Relaxed structures from a DFT study of interstitial C inside the layer in free-standing monolayer 1T-PtSe2

They can include metastable forms and reference structures, such as a clean host or a free molecule. Learned potentials proposed many of the starting structures, and made any amorphous part.

A slab (CPt25Se50, charge +2), relaxed in r2SCAN+rVV10:
76
Lattice="18.4222 0 0 -9.2111 15.9541 0 0 0 19" pbc="T T F"
Se 2.232 1.085 7.946
Se 16.17 1.097 7.924
Se 9.218 13.74 7.966
Pt -0.014 0.231 8.154
Se -0.001 4.19 8.184
Se 7.357 10.711 8.241
Se 11.067 10.71 8.243
Se 3.685 4.225 8.264
Se 7.378 4.246 8.302
Se 11.04 4.247 8.301
Se 14.734 4.227 8.262
Se -1.838 7.438 8.272
Se 1.836 7.438 8.272
Se 5.509 7.467 8.285
Se 9.21 7.471 8.257
Se 12.912 7.467 8.286
Se 0 10.641 8.349
Se -3.665 10.66 8.312
Se 3.665 10.662 8.31
Se -5.487 13.862 8.264
Se 5.49 13.867 8.26
Se 5.579 1.016 8.363
Se 9.21 1.024 8.41
Se 12.837 1.018 8.361
Se -1.824 13.825 8.401
Se 1.823 13.827 8.4
Pt 1.849 3.091 9.502
Pt 16.57 3.093 9.5
Pt 9.211 9.622 9.55
Pt -7.415 12.866 9.51
Pt 7.418 12.869 9.505
Pt 3.687 0.012 9.618
Pt 14.73 0.017 9.613
Pt 5.538 3.187 9.621
Pt 12.88 3.189 9.619
Pt -0.001 6.325 9.556
Pt 3.68 6.358 9.59
Pt 7.37 6.403 9.594
Pt 11.05 6.403 9.594
Pt 14.74 6.358 9.59
Pt -5.541 9.607 9.595
Pt -1.846 9.551 9.636
Pt 1.847 9.552 9.635
Pt 5.541 9.608 9.593
Pt 9.209 3.197 9.661
Pt 0.001 12.743 9.719
Pt -3.695 12.769 9.661
Pt 3.697 12.772 9.658
Pt -1.839 15.942 9.739
Pt 1.837 15.943 9.738
C -0.002 0.046 10.141
Se -0.002 1.917 10.84
Se 9.21 11.773 10.849
Se 3.673 2.136 10.928
Se 14.745 2.138 10.926
Se -1.826 5.209 10.863
Se 1.825 5.21 10.864
Se 5.533 5.325 10.921
Se 12.887 5.325 10.921
Se 9.21 5.356 10.928
Se 0 8.432 10.926
Se -3.715 8.487 10.921
Se 3.717 8.488 10.919
Se 7.395 8.546 10.894
Se 11.025 8.546 10.895
Se -5.619 11.76 10.909
Se 5.622 11.764 10.903
Se -7.561 15.025 10.861
Se 7.559 15.028 10.858
Se 7.36 2.161 11.005
Se 11.06 2.162 11.004
Se -1.875 11.665 10.998
Se 1.878 11.667 10.996
Se -3.747 14.879 11.032
Se 3.748 14.881 11.029
Se 0 14.867 11.076

A slab (CPt25Se50, charge +2, net moment 2 μB), relaxed in r2SCAN+rVV10:
76
Lattice="18.4222 0 0 -9.2111 15.9541 0 0 0 19" pbc="T T F"
Se 2.108 1.217 7.977
Se 16.317 1.217 7.977
Se 9.212 13.521 7.977
Pt 0.001 0.001 8.153
Se 5.524 1.042 8.34
Se 12.9 1.042 8.339
Se 0.001 4.239 8.284
Se 3.665 4.264 8.339
Se 7.367 4.254 8.339
Se 11.056 4.254 8.338
Se 14.76 4.264 8.339
Se 9.212 7.449 8.339
Se 7.352 10.651 8.339
Se 11.072 10.651 8.34
Se -5.539 13.836 8.284
Se 5.541 13.836 8.284
Se 9.212 1.035 8.378
Se -1.833 7.449 8.374
Se 1.836 7.449 8.375
Se 5.502 7.461 8.379
Se 12.922 7.461 8.378
Se -3.677 10.643 8.375
Se 0.001 10.637 8.392
Se 3.679 10.642 8.375
Se -1.843 13.82 8.375
Se 1.844 13.82 8.374
Pt 3.628 0.026 9.589
Pt 14.796 0.026 9.589
Pt 1.836 3.129 9.589
Pt 16.588 3.129 9.588
Pt 5.522 3.189 9.649
Pt 12.902 3.189 9.649
Pt 9.212 9.58 9.649
Pt 7.42 12.802 9.588
Pt 11.004 12.802 9.589
Pt 9.212 3.188 9.669
Pt -3.672 6.369 9.692
Pt 0.001 6.353 9.672
Pt 3.674 6.369 9.693
Pt 7.367 6.384 9.669
Pt 11.057 6.384 9.669
Pt -5.532 9.59 9.692
Pt -1.844 9.572 9.708
Pt 1.846 9.572 9.708
Pt 5.533 9.59 9.693
Pt -3.709 12.779 9.672
Pt 0.001 12.767 9.708
Pt 3.711 12.779 9.672
Pt -1.858 15.952 9.693
Pt 1.86 15.952 9.692
C 0 0.002 10.141
Se 0.001 1.894 10.875
Se -7.571 15.009 10.875
Se 7.573 15.009 10.875
Se 3.667 2.118 10.955
Se 7.357 2.141 10.994
Se 11.067 2.141 10.993
Se 14.757 2.118 10.954
Se -1.819 5.232 10.983
Se 1.82 5.232 10.983
Se 5.532 5.301 10.994
Se 9.212 5.319 10.982
Se 12.892 5.301 10.993
Se -3.695 8.503 11.023
Se 0.001 8.476 11.02
Se 3.697 8.503 11.023
Se 7.388 8.515 10.994
Se 11.037 8.514 10.994
Se -1.87 11.717 11.02
Se 1.872 11.717 11.02
Se 9.212 11.722 10.954
Se -5.59 11.764 10.984
Se 5.592 11.764 10.984
Se -3.77 14.915 10.984
Se 0.001 14.905 11.023
Se 3.772 14.916 10.983

A slab (CPt25Se50), relaxed in r2SCAN+rVV10:
76
Lattice="18.4222 0 0 -9.2111 15.9541 0 0 0 19" pbc="T T F"
Pt 0.003 0.002 8.037
Se 2.13 1.227 7.973
Se 16.297 1.228 7.974
Se 9.214 13.499 7.974
Se 5.541 1.046 8.347
Se 12.886 1.046 8.348
Se 0.002 4.237 8.274
Se 3.677 4.274 8.348
Se 14.75 4.274 8.347
Se 7.35 10.636 8.348
Se 11.077 10.636 8.348
Se -5.539 13.836 8.274
Se 5.544 13.836 8.274
Se 9.214 1.047 8.389
Se 7.375 4.257 8.362
Se 11.052 4.257 8.362
Se -1.845 7.441 8.361
Se 1.85 7.441 8.361
Se 9.213 7.442 8.363
Se 5.514 7.454 8.39
Se 12.913 7.454 8.389
Se -3.688 10.634 8.36
Se 0.003 10.636 8.359
Se 3.693 10.634 8.361
Se -1.84 13.833 8.36
Se 1.846 13.833 8.361
Pt 3.634 0.021 9.574
Pt 14.794 0.021 9.575
Pt 1.836 3.133 9.574
Pt 16.591 3.134 9.575
Pt 7.416 12.8 9.575
Pt 11.011 12.8 9.575
Pt 5.523 3.188 9.66
Pt 9.214 3.187 9.692
Pt 12.904 3.187 9.66
Pt -3.671 6.37 9.698
Pt 0.002 6.356 9.652
Pt 3.676 6.37 9.699
Pt 7.368 6.384 9.693
Pt 11.059 6.384 9.692
Pt -5.529 9.588 9.698
Pt -1.841 9.572 9.683
Pt 1.846 9.572 9.683
Pt 5.534 9.588 9.699
Pt 9.214 9.58 9.66
Pt -3.703 12.776 9.651
Pt 0.003 12.765 9.683
Pt 3.709 12.776 9.652
Pt -1.855 15.95 9.698
Pt 1.86 15.95 9.698
C 0.002 0.001 9.979
Se 0.002 1.89 10.798
Se -7.571 15.009 10.799
Se 7.577 15.01 10.798
Se 3.658 2.11 10.934
Se 14.77 2.11 10.935
Se 9.214 11.735 10.935
Se 7.356 2.131 11.007
Se 11.072 2.131 11.007
Se -1.801 5.251 10.987
Se 1.805 5.251 10.987
Se 5.525 5.302 11.007
Se 9.214 5.318 11.01
Se 12.903 5.303 11.007
Se -3.674 8.514 11.026
Se 0.002 8.484 10.993
Se 3.679 8.514 11.027
Se 7.383 8.521 11.008
Se 11.045 8.521 11.007
Se -1.861 11.712 10.993
Se 1.866 11.712 10.993
Se -5.562 11.768 10.986
Se 5.568 11.768 10.987
Se -3.759 14.889 10.987
Se 0.002 14.881 11.026
Se 3.764 14.89 10.987

A slab (CPt25Se50), relaxed in r2SCAN+rVV10:
76
Lattice="18.4222 0 0 -9.2111 15.9541 0 0 0 19" pbc="T T F"
Se 16.746 1.637 7.678
Se 8.42 14.405 8.17
Se 0.101 4.342 8.414
Se 11.073 4.251 8.45
Se 14.726 4.336 8.362
Se 13.016 0.968 8.46
Se 5.514 1.064 8.519
Se 9.235 1.052 8.47
Se 3.691 4.242 8.523
Se 7.372 4.242 8.5
Se 5.518 7.437 8.515
Se -1.827 7.481 8.507
Se 1.851 7.467 8.543
Se 9.207 7.458 8.48
Se 12.889 7.5 8.476
Se 7.333 10.626 8.471
Se -3.682 10.661 8.516
Se 11.013 10.723 8.492
Se 5.39 13.712 8.548
Se -1.843 13.813 8.544
Se 1.764 0.983 8.614
Se 0 10.633 8.578
Se 3.648 10.622 8.586
Se 1.848 13.769 8.572
Se -5.552 13.854 8.552
C 16.685 0.11 8.794
Pt -1.807 3.257 9.573
Pt 12.96 3.159 9.712
Pt 7.389 0.006 9.827
Pt 1.829 3.181 9.822
Pt 5.536 3.188 9.843
Pt 9.245 3.184 9.793
Pt -3.693 6.398 9.775
Pt 0.003 6.396 9.833
Pt 3.687 6.37 9.848
Pt 7.38 6.374 9.816
Pt 11.063 6.382 9.781
Pt -5.546 9.614 9.823
Pt 9.195 9.594 9.802
Pt 7.3 12.763 9.791
Pt 5.645 15.804 9.838
Pt 1.883 15.945 9.796
Pt 3.693 0.006 9.891
Pt -1.858 9.58 9.867
Pt 1.825 9.56 9.91
Pt 5.52 9.552 9.851
Pt 3.646 12.724 9.947
Pt -7.337 12.791 9.925
Pt -3.689 12.773 9.871
Pt -0.01 12.762 9.892
Pt 9.192 15.858 10.036
Se 14.885 2.095 10.935
Se 7.407 2.132 11.138
Se 11.13 2.127 11.073
Se -0.097 2.155 11.065
Se -1.864 5.273 11.089
Se 9.241 5.31 11.115
Se 12.911 5.278 11.064
Se 7.389 8.499 11.141
Se 11.035 8.518 11.117
Se 9.187 11.741 11.113
Se 3.675 2.143 11.179
Se 1.831 5.305 11.153
Se 5.546 5.315 11.16
Se -3.72 8.51 11.152
Se -0.038 8.502 11.216
Se 3.692 8.485 11.198
Se 5.568 11.646 11.211
Se -5.534 11.714 11.157
Se -1.867 11.7 11.209
Se -3.645 14.908 11.191
Se 0.027 14.926 11.158
Se 3.651 14.914 11.21
Se 1.788 11.674 11.273
Se 7.337 14.741 11.322
Se -7.254 14.852 11.305

A slab (CPt25Se50, net moment 2 μB), relaxed in r2SCAN+rVV10:
76
Lattice="18.4222 0 0 -9.2111 15.9541 0 0 0 19" pbc="T T F"
Se 16.571 1.578 7.704
Se 8.509 14.355 8.217
Se 14.699 4.338 8.335
Se 12.942 1.007 8.415
Se 0.095 4.331 8.399
Se 11.047 4.262 8.448
Se 5.513 1.057 8.534
Se 9.218 1.052 8.488
Se 3.687 4.236 8.517
Se 7.363 4.243 8.501
Se 5.521 7.442 8.495
Se -1.834 7.483 8.493
Se 1.848 7.471 8.517
Se 9.209 7.464 8.486
Se 12.884 7.493 8.478
Se 7.35 10.64 8.47
Se 11.056 10.712 8.548
Se 5.393 13.733 8.473
Se 1.83 13.79 8.537
Se 1.762 0.989 8.634
Se -0.006 10.64 8.564
Se 3.647 10.638 8.552
Se -3.681 10.657 8.556
Se -5.539 13.821 8.604
Se -1.85 13.818 8.552
C 16.789 0.073 8.772
Pt -1.826 3.257 9.564
Pt 12.93 3.176 9.701
Pt 5.618 15.855 9.739
Pt 7.376 0.004 9.845
Pt 1.827 3.189 9.826
Pt 5.527 3.189 9.847
Pt 9.227 3.19 9.8
Pt -3.69 6.395 9.771
Pt 0.005 6.395 9.808
Pt 3.686 6.377 9.827
Pt 7.373 6.382 9.811
Pt 11.054 6.39 9.79
Pt 5.519 9.562 9.824
Pt 9.2 9.601 9.812
Pt 7.281 12.775 9.781
Pt 1.866 15.951 9.794
Pt -5.528 9.591 9.858
Pt -1.848 9.575 9.871
Pt 1.831 9.565 9.882
Pt 3.644 12.741 9.9
Pt -7.338 12.771 9.936
Pt -3.68 12.761 9.908
Pt -0.006 12.762 9.884
Pt -5.528 15.952 9.903
Pt 9.177 15.899 10.054
Se 14.849 2.112 10.923
Se 11.115 2.138 11.079
Se -0.107 2.19 11.08
Se -1.853 5.26 11.062
Se 1.834 5.32 11.139
Se 9.225 5.318 11.12
Se 12.908 5.283 11.064
Se 7.371 8.508 11.132
Se 11.031 8.515 11.135
Se 9.166 11.763 11.1
Se 3.697 14.93 11.136
Se 7.393 2.139 11.152
Se 3.667 2.151 11.188
Se 5.535 5.325 11.152
Se -3.69 8.477 11.165
Se -0.016 8.485 11.192
Se 3.695 8.492 11.17
Se -1.831 11.691 11.222
Se 1.813 11.679 11.242
Se 5.55 11.658 11.177
Se -3.661 14.911 11.203
Se 0.027 14.918 11.165
Se -5.405 11.618 11.292
Se -7.293 14.848 11.296
Se 7.269 14.781 11.286

A slab (CPt25Se50, charge +1, net moment 1 μB), relaxed in r2SCAN+rVV10:
76
Lattice="18.4222 0 0 -9.2111 15.9541 0 0 0 19" pbc="T T F"
Se 2.216 1.16 7.947
Se 16.203 1.166 7.942
Se 9.214 13.63 7.966
Pt -0.003 0.177 8.082
Se 0 4.209 8.219
Se 3.688 4.253 8.3
Se 7.38 4.252 8.331
Se 11.044 4.252 8.331
Se 14.736 4.254 8.301
Se -1.842 7.44 8.311
Se 1.844 7.44 8.311
Se 5.513 7.462 8.335
Se 9.212 7.457 8.307
Se 12.911 7.462 8.335
Se -3.676 10.647 8.335
Se 3.678 10.648 8.334
Se 7.353 10.673 8.29
Se 11.072 10.673 8.291
Se -5.505 13.847 8.264
Se 5.508 13.848 8.263
Se 5.571 1.029 8.356
Se 9.212 1.034 8.404
Se 12.852 1.03 8.355
Se 0.001 10.639 8.353
Se -1.83 13.829 8.385
Se 1.832 13.829 8.384
Pt 1.848 3.113 9.527
Pt 16.574 3.115 9.528
Pt 7.417 12.836 9.53
Pt 11.008 12.836 9.532
Pt 3.67 0.013 9.592
Pt 14.753 0.015 9.591
Pt 5.535 3.188 9.638
Pt 12.889 3.189 9.638
Pt 0.001 6.338 9.596
Pt 3.68 6.365 9.639
Pt 7.37 6.394 9.641
Pt 11.054 6.394 9.642
Pt 14.744 6.365 9.64
Pt -5.536 9.599 9.643
Pt 5.539 9.599 9.642
Pt 9.212 9.602 9.601
Pt 9.212 3.192 9.678
Pt -1.844 9.56 9.656
Pt 1.846 9.56 9.656
Pt -3.699 12.771 9.656
Pt 0.001 12.752 9.704
Pt 3.702 12.772 9.655
Pt -1.844 15.944 9.724
Pt 1.846 15.945 9.724
C 0 0.047 10.045
Se 0.001 1.913 10.813
Se -7.569 15.025 10.812
Se 7.571 15.026 10.811
Se 3.668 2.123 10.925
Se 14.755 2.124 10.926
Se -1.814 5.227 10.915
Se 1.815 5.226 10.914
Se 7.39 8.535 10.948
Se 11.034 8.535 10.948
Se -5.597 11.766 10.942
Se 5.6 11.767 10.94
Se 9.212 11.757 10.883
Se 7.359 2.147 11.009
Se 11.065 2.147 11.009
Se 5.53 5.314 10.961
Se 9.212 5.339 10.968
Se 12.894 5.315 10.962
Se -3.696 8.5 10.97
Se 0.001 8.453 10.954
Se 3.699 8.5 10.969
Se -1.869 11.685 10.997
Se 1.872 11.685 10.996
Se -3.753 14.883 11.011
Se 3.756 14.883 11.011
Se 0.001 14.871 11.058

A slab (CPt25Se50, charge +2, net moment 2 μB), relaxed in HSE06:
76
Lattice="18.4601 0 0 -9.23 15.9869 0 0 0 19" pbc="T T F"
Se 2.119 1.222 7.993
Se 16.346 1.221 7.994
Se 9.232 13.542 7.993
Pt 0.002 0 8.151
Se 0.002 4.251 8.31
Se -5.546 13.86 8.309
Se 5.55 13.861 8.311
Se 5.533 1.04 8.361
Se 9.232 1.033 8.4
Se 12.932 1.041 8.362
Se 3.669 4.268 8.361
Se 7.383 4.261 8.356
Se 11.081 4.261 8.357
Se 14.795 4.268 8.361
Se -1.835 7.464 8.403
Se 1.839 7.465 8.403
Se 5.512 7.476 8.4
Se 9.232 7.463 8.356
Se 12.952 7.475 8.4
Se -3.681 10.663 8.403
Se 0.002 10.657 8.425
Se 3.685 10.663 8.404
Se 7.368 10.676 8.361
Se 11.096 10.676 8.36
Se -1.844 13.844 8.403
Se 1.849 13.844 8.404
Pt 3.637 0.024 9.588
Pt 14.827 0.025 9.59
Pt 1.841 3.135 9.589
Pt 16.623 3.135 9.59
Pt 5.535 3.194 9.646
Pt 12.929 3.194 9.647
Pt 9.232 9.598 9.646
Pt 7.436 12.826 9.589
Pt 11.028 12.826 9.588
Pt 9.232 3.193 9.666
Pt -3.679 6.381 9.694
Pt 0.002 6.365 9.679
Pt 3.683 6.381 9.694
Pt 7.383 6.396 9.665
Pt 11.081 6.396 9.665
Pt -5.542 9.608 9.693
Pt -1.846 9.59 9.716
Pt 1.85 9.59 9.717
Pt 5.546 9.608 9.694
Pt -3.715 12.803 9.678
Pt 0.002 12.791 9.717
Pt 3.719 12.803 9.679
Pt -1.861 15.983 9.694
Pt 1.865 15.983 9.694
C 0.002 -0.001 10.133
Se 0.002 1.881 10.857
Se 3.676 2.12 10.93
Se 14.788 2.121 10.932
Se 9.232 11.744 10.93
Se -7.598 15.045 10.856
Se 7.602 15.045 10.857
Se 7.373 2.146 10.969
Se 11.091 2.147 10.97
Se -1.823 5.237 10.964
Se 1.827 5.237 10.964
Se 5.547 5.309 10.969
Se 9.232 5.328 10.956
Se 12.917 5.31 10.969
Se -3.705 8.517 11.003
Se 0.002 8.492 11.007
Se 3.709 8.517 11.003
Se 7.406 8.529 10.969
Se 11.058 8.529 10.969
Se -1.874 11.74 11.007
Se 1.877 11.74 11.007
Se -5.605 11.787 10.963
Se 5.609 11.787 10.964
Se -3.78 14.948 10.963
Se 0.002 14.938 11.003
Se 3.784 14.948 10.964

A slab (CPt25Se50, charge +2), relaxed in HSE06:
76
Lattice="18.4601 0 0 -9.23 15.9869 0 0 0 19" pbc="T T F"
Se 2.125 1.225 7.987
Se 16.352 1.221 8.003
Se 9.233 13.552 8.003
Pt 18.455 -0.001 8.15
Se -0.003 4.25 8.317
Se -5.55 13.86 8.316
Se 5.551 13.864 8.32
Se 5.533 1.042 8.364
Se 9.231 1.034 8.407
Se 12.931 1.042 8.371
Se 3.667 4.27 8.365
Se 7.383 4.263 8.362
Se 11.08 4.262 8.366
Se 14.794 4.267 8.372
Se -1.838 7.464 8.411
Se 1.836 7.465 8.41
Se 5.511 7.478 8.407
Se 9.231 7.465 8.366
Se 12.95 7.476 8.409
Se -3.684 10.663 8.41
Se 0 10.658 8.43
Se 3.684 10.664 8.41
Se 7.368 10.678 8.37
Se 11.092 10.678 8.371
Se -1.846 13.845 8.409
Se 1.848 13.846 8.41
Pt 3.636 0.026 9.59
Pt 14.827 0.026 9.601
Pt 1.84 3.134 9.591
Pt 16.622 3.134 9.602
Pt 5.533 3.195 9.65
Pt 7.436 12.828 9.6
Pt 11.026 12.828 9.601
Pt 9.23 3.194 9.673
Pt 12.928 3.194 9.658
Pt -3.681 6.381 9.704
Pt 0 6.365 9.685
Pt 3.68 6.381 9.7
Pt 7.381 6.397 9.673
Pt 11.079 6.397 9.675
Pt -5.544 9.609 9.703
Pt -1.848 9.591 9.723
Pt 1.848 9.591 9.723
Pt 5.544 9.609 9.702
Pt 9.23 9.599 9.657
Pt -3.718 12.804 9.684
Pt 0 12.792 9.722
Pt 3.718 12.805 9.686
Pt -1.863 15.984 9.7
Pt 1.863 15.984 9.702
C 9.226 15.985 10.132
Se 0.003 1.878 10.86
Se 3.675 2.121 10.932
Se 14.786 2.122 10.943
Se 9.231 11.745 10.942
Se -7.599 15.049 10.86
Se 7.599 15.045 10.869
Se 7.37 2.147 10.975
Se 11.088 2.147 10.979
Se -1.825 5.238 10.973
Se 1.825 5.235 10.969
Se 5.544 5.309 10.974
Se 9.229 5.329 10.964
Se 12.915 5.311 10.98
Se -3.706 8.519 11.012
Se 0 8.492 11.013
Se 3.706 8.518 11.01
Se 7.403 8.53 10.978
Se 11.056 8.53 10.979
Se -1.875 11.741 11.013
Se 1.875 11.741 11.013
Se -5.605 11.788 10.972
Se 5.607 11.788 10.972
Se -3.782 14.949 10.968
Se -0.001 14.938 11.01
Se 3.781 14.949 10.972

A slab (CPt25Se50), relaxed in HSE06:
76
Lattice="18.4601 0 0 -9.23 15.9869 0 0 0 19" pbc="T T F"
Pt 0.001 0 8.028
Se 2.144 1.239 7.993
Se 16.318 1.238 7.992
Se 9.23 13.51 7.992
Se 0.001 4.248 8.301
Se -5.552 13.864 8.3
Se 5.552 13.863 8.3
Se 5.546 1.047 8.373
Se 9.23 1.048 8.415
Se 12.915 1.047 8.373
Se 3.68 4.28 8.373
Se 7.388 4.266 8.387
Se 11.073 4.266 8.387
Se 14.782 4.28 8.373
Se -1.85 7.457 8.389
Se 1.851 7.457 8.389
Se 5.523 7.47 8.415
Se 9.23 7.457 8.386
Se 12.938 7.47 8.415
Se -3.697 10.656 8.389
Se 0 10.658 8.388
Se 3.698 10.656 8.388
Se 7.364 10.661 8.373
Se 11.097 10.661 8.373
Se -1.846 13.862 8.389
Se 1.847 13.862 8.389
Pt 3.638 0.022 9.577
Pt 14.823 0.022 9.577
Pt 1.838 3.141 9.578
Pt 16.623 3.14 9.577
Pt 7.43 12.825 9.577
Pt 11.03 12.826 9.577
Pt 5.531 3.194 9.663
Pt 9.23 3.194 9.695
Pt 12.93 3.194 9.662
Pt -3.68 6.383 9.703
Pt 0 6.369 9.658
Pt 3.681 6.383 9.703
Pt 7.381 6.397 9.695
Pt 11.08 6.397 9.695
Pt -5.543 9.608 9.703
Pt -1.847 9.592 9.689
Pt 1.848 9.592 9.689
Pt 5.543 9.608 9.703
Pt 9.23 9.601 9.662
Pt -3.715 12.803 9.657
Pt 0 12.792 9.689
Pt 3.716 12.803 9.657
Pt -1.862 15.983 9.703
Pt 1.863 15.983 9.703
C 0.001 0.001 9.964
Se 0.001 1.876 10.776
Se -7.605 15.049 10.776
Se 7.607 15.049 10.776
Se 3.662 2.115 10.915
Se 14.799 2.114 10.914
Se 9.23 11.759 10.914
Se 7.368 2.137 10.988
Se 11.093 2.137 10.988
Se -1.808 5.26 10.968
Se 1.809 5.261 10.969
Se 5.535 5.313 10.988
Se 9.23 5.329 10.99
Se 12.926 5.312 10.988
Se -3.686 8.53 11.008
Se 0 8.502 10.977
Se 3.686 8.53 11.008
Se 7.397 8.538 10.988
Se 11.064 8.538 10.988
Se -1.867 11.737 10.977
Se 1.868 11.737 10.977
Se -5.579 11.791 10.968
Se 5.58 11.791 10.968
Se -3.77 14.924 10.968
Se 0.001 14.914 11.008
Se 3.771 14.924 10.968

A slab (CPt25Se50), relaxed in HSE06:
76
Lattice="18.4601 0 0 -9.23 15.9869 0 0 0 19" pbc="T T F"
Se 16.771 1.643 7.7
Se 8.391 14.466 8.174
Se 0.098 4.346 8.449
Se 14.758 4.341 8.393
Se 13.035 0.97 8.489
Se 5.524 1.062 8.545
Se 9.249 1.051 8.495
Se 7.384 4.248 8.526
Se 11.093 4.258 8.475
Se -1.828 7.492 8.539
Se 5.529 7.45 8.543
Se 9.225 7.468 8.503
Se 12.919 7.51 8.503
Se 7.347 10.648 8.494
Se -3.681 10.674 8.544
Se 11.044 10.734 8.516
Se 1.762 0.985 8.644
Se 3.697 4.248 8.553
Se 1.855 7.478 8.575
Se 0.003 10.65 8.61
Se 3.656 10.642 8.615
Se 5.399 13.746 8.576
Se -1.845 13.836 8.572
Se 1.851 13.794 8.602
Se -5.557 13.872 8.58
C 16.703 0.111 8.812
Pt -1.812 3.262 9.584
Pt 12.983 3.165 9.718
Pt 7.402 0.002 9.831
Pt 1.832 3.185 9.832
Pt 5.546 3.19 9.849
Pt 9.261 3.188 9.796
Pt -3.699 6.407 9.784
Pt 0.005 6.404 9.845
Pt 7.394 6.385 9.82
Pt 11.086 6.392 9.784
Pt -5.551 9.624 9.827
Pt 9.215 9.611 9.801
Pt 7.308 12.796 9.788
Pt 5.647 15.838 9.845
Pt 1.883 15.975 9.802
Pt 3.696 -0.001 9.894
Pt 3.695 6.38 9.857
Pt -1.857 9.594 9.877
Pt 1.831 9.576 9.92
Pt 5.533 9.571 9.855
Pt -7.342 12.804 9.924
Pt -3.689 12.793 9.877
Pt -0.008 12.784 9.901
Pt 3.652 12.749 9.955
Pt 9.195 15.896 10.033
Se 14.909 2.101 10.922
Se 12.936 5.287 11.048
Se 7.421 2.132 11.12
Se 11.149 2.131 11.055
Se -0.099 2.16 11.054
Se -1.868 5.285 11.08
Se 1.838 5.313 11.142
Se 5.559 5.322 11.144
Se 9.259 5.318 11.095
Se -3.726 8.525 11.14
Se 7.406 8.516 11.121
Se 11.058 8.531 11.097
Se -5.545 11.733 11.138
Se 9.204 11.762 11.088
Se 0.025 14.954 11.142
Se 3.682 2.139 11.161
Se -0.034 8.515 11.205
Se 3.704 8.5 11.184
Se -1.868 11.72 11.196
Se 5.583 11.672 11.192
Se -3.654 14.933 11.172
Se 3.653 14.94 11.196
Se 1.792 11.694 11.26
Se 7.347 14.776 11.3
Se -7.274 14.869 11.279

A slab (CPt25Se50, charge -1, net moment 1 μB), relaxed in r2SCAN+rVV10:
76
Lattice="18.4222 0 0 -9.2111 15.9541 0 0 0 19" pbc="T T F"
Se 16.701 1.651 7.672
Se 8.426 14.414 8.224
Se 14.707 4.337 8.352
Se 0.092 4.351 8.41
Se 12.996 0.981 8.461
Se 5.507 1.066 8.523
Se 9.22 1.06 8.477
Se 3.69 4.245 8.518
Se 7.366 4.246 8.506
Se 11.058 4.254 8.458
Se 5.523 7.444 8.51
Se -1.831 7.483 8.513
Se 1.851 7.474 8.535
Se 9.208 7.457 8.491
Se 12.884 7.487 8.48
Se 7.343 10.643 8.483
Se 11.055 10.702 8.536
Se 5.377 13.737 8.541
Se -1.847 13.821 8.545
Se 1.741 0.992 8.624
Se -0.002 10.639 8.58
Se 3.649 10.634 8.578
Se -3.68 10.654 8.552
Se -5.539 13.828 8.584
Se 1.841 13.786 8.563
C 16.661 0.137 8.807
Pt -1.819 3.277 9.57
Pt 12.947 3.167 9.716
Pt 7.373 0.007 9.835
Pt 11.078 -0.001 9.8
Pt 1.821 3.192 9.82
Pt 5.525 3.19 9.846
Pt 9.232 3.189 9.803
Pt -3.691 6.397 9.782
Pt 0.005 6.402 9.833
Pt 3.687 6.377 9.841
Pt 7.375 6.381 9.821
Pt 11.058 6.384 9.794
Pt 5.521 9.562 9.845
Pt 9.202 9.6 9.812
Pt 7.281 12.779 9.805
Pt 5.623 15.824 9.842
Pt 3.673 0.003 9.886
Pt -5.528 9.59 9.854
Pt -1.85 9.58 9.881
Pt 1.828 9.566 9.905
Pt 3.637 12.735 9.941
Pt -7.335 12.77 9.915
Pt -3.684 12.766 9.894
Pt -0.01 12.765 9.893
Pt 9.145 15.915 10.047
Se 14.875 2.115 10.936
Se 7.391 2.135 11.147
Se 11.118 2.134 11.082
Se -0.107 2.202 11.082
Se -1.858 5.279 11.092
Se 1.836 5.317 11.149
Se 9.229 5.315 11.127
Se 12.911 5.282 11.071
Se 7.379 8.507 11.143
Se 11.034 8.515 11.132
Se 9.182 11.763 11.093
Se 3.66 2.147 11.177
Se 5.537 5.321 11.161
Se -3.694 8.489 11.176
Se -0.023 8.503 11.22
Se 3.694 8.49 11.19
Se -1.842 11.699 11.223
Se 5.551 11.65 11.21
Se -3.665 14.91 11.191
Se 0.016 14.926 11.162
Se 3.63 14.916 11.213
Se -5.406 11.624 11.28
Se 1.789 11.675 11.27
Se -7.298 14.845 11.267
Se 7.307 14.765 11.328
